Relaxed crystal structures

SrLaNi2As2 (P63/mmc), relaxed in r2SCAN:
{"group": "P6_3/mmc", "cell": {"a": 4.109, "c": 17.301}, "sites": [["Sr", "2b", 0, 0, 0.25], ["La", "2a", 0, 0, 0], ["Ni", "4f", "1/3", "2/3", 0.1191], ["As", "4f", "1/3", "2/3", 0.6214]]}

Li3LaAs2 (P-3m1), relaxed in r2SCAN:
{"group": "P-3m1", "cell": {"a": 4.349, "c": 7.06}, "sites": [["La", "1a", 0, 0, 0], ["As", "2d", "1/3", "2/3", 0.2608], ["Li", "2d", "1/3", "2/3", 0.6388], ["Li", "1b", 0, 0, 0.5]]}

LaCuZnAs2 (P3m1), relaxed in r2SCAN:
{"group": "P3m1", "cell": {"a": 4.193, "c": 6.946}, "sites": [["La", "1a", 0, 0, 0], ["As", "1b", "1/3", "2/3", 0.2808], ["As", "1c", "2/3", "1/3", 0.7473], ["Cu", "1b", "1/3", "2/3", 0.6574], ["Zn", "1c", "2/3", "1/3", 0.3907]]}

KLi2LaAs2 (P-3m1), relaxed in r2SCAN:
{"group": "P-3m1", "cell": {"a": 4.459, "c": 8.629}, "sites": [["La", "1a", 0, 0, 0], ["As", "2d", "1/3", "2/3", 0.209], ["Li", "2d", "1/3", "2/3", 0.7526], ["K", "1b", 0, 0, 0.5]]}

Na3LaAs2 (P-3m1), relaxed in r2SCAN:
{"group": "P-3m1", "cell": {"a": 4.723, "c": 7.445}, "sites": [["La", "1a", 0, 0, 0], ["As", "2d", "1/3", "2/3", 0.2294], ["Na", "2d", "1/3", "2/3", 0.6606], ["Na", "1b", 0, 0, 0.5]]}

CsLi2LaAs2 (P-3m1), relaxed in r2SCAN:
{"group": "P-3m1", "cell": {"a": 4.494, "c": 9.427}, "sites": [["La", "1a", 0, 0, 0], ["As", "2d", "1/3", "2/3", 0.1889], ["Li", "2d", "1/3", "2/3", 0.7822], ["Cs", "1b", 0, 0, 0.5]]}

Cs2NaLaAs2 (Ibam), relaxed in r2SCAN:
{"group": "Ibam", "cell": {"a": 7.454, "b": 16.41, "c": 7.573}, "sites": [["La", "4a", 0, 0, 0.25], ["Na", "4b", 0.5, 0, 0.25], ["As", "8j", 0.2335, 0.0917, 0], ["Cs", "8j", 0.2027, 0.3172, 0]]}

Cs2LiLaAs2 (Ibam), relaxed in r2SCAN:
{"group": "Ibam", "cell": {"a": 7.259, "b": 16.256, "c": 7.423}, "sites": [["La", "4a", 0, 0, 0.25], ["Li", "4b", 0.5, 0, 0.25], ["As", "8j", 0.2528, 0.0867, 0], ["Cs", "8j", 0.2044, 0.3187, 0]]}

Rb2NaLaAs2 (Ibam), relaxed in r2SCAN:
{"group": "Ibam", "cell": {"a": 7.4, "b": 15.732, "c": 7.512}, "sites": [["La", "4a", 0, 0, 0.25], ["Na", "4b", 0.5, 0, 0.25], ["As", "8j", 0.2362, 0.0956, 0], ["Rb", "8j", 0.194, 0.3166, 0]]}

Cs2NaLaAs2 (P-4m2), relaxed in r2SCAN:
{"group": "P-4m2", "cell": {"a": 5.147, "c": 8.376}, "sites": [["La", "1a", 0, 0, 0], ["Na", "1b", 0.5, 0.5, 0], ["As", "2g", 0, 0.5, 0.1836], ["Cs", "2g", 0, 0.5, 0.6315]]}

Cs2NaLaAs2 (P42/nmc), relaxed in r2SCAN:
{"group": "P4_2/nmc", "origin": 1, "cell": {"a": 5.147, "c": 16.755}, "sites": [["La", "2a", 0, 0, 0], ["Na", "2b", 0, 0, 0.5], ["As", "4d", 0, 0.5, 0.0918], ["Cs", "4d", 0, 0.5, 0.3157]]}

Cs2NaLaAs2 (P3m1), relaxed in r2SCAN:
{"group": "P3m1", "cell": {"a": 4.842, "c": 12.7}, "sites": [["La", "1a", 0, 0, 0], ["As", "1b", "1/3", "2/3", 0.1597], ["As", "1c", "2/3", "1/3", 0.8975], ["Na", "1c", "2/3", "1/3", 0.15], ["Cs", "1a", 0, 0, 0.3458], ["Cs", "1b", "1/3", "2/3", 0.7262]]}
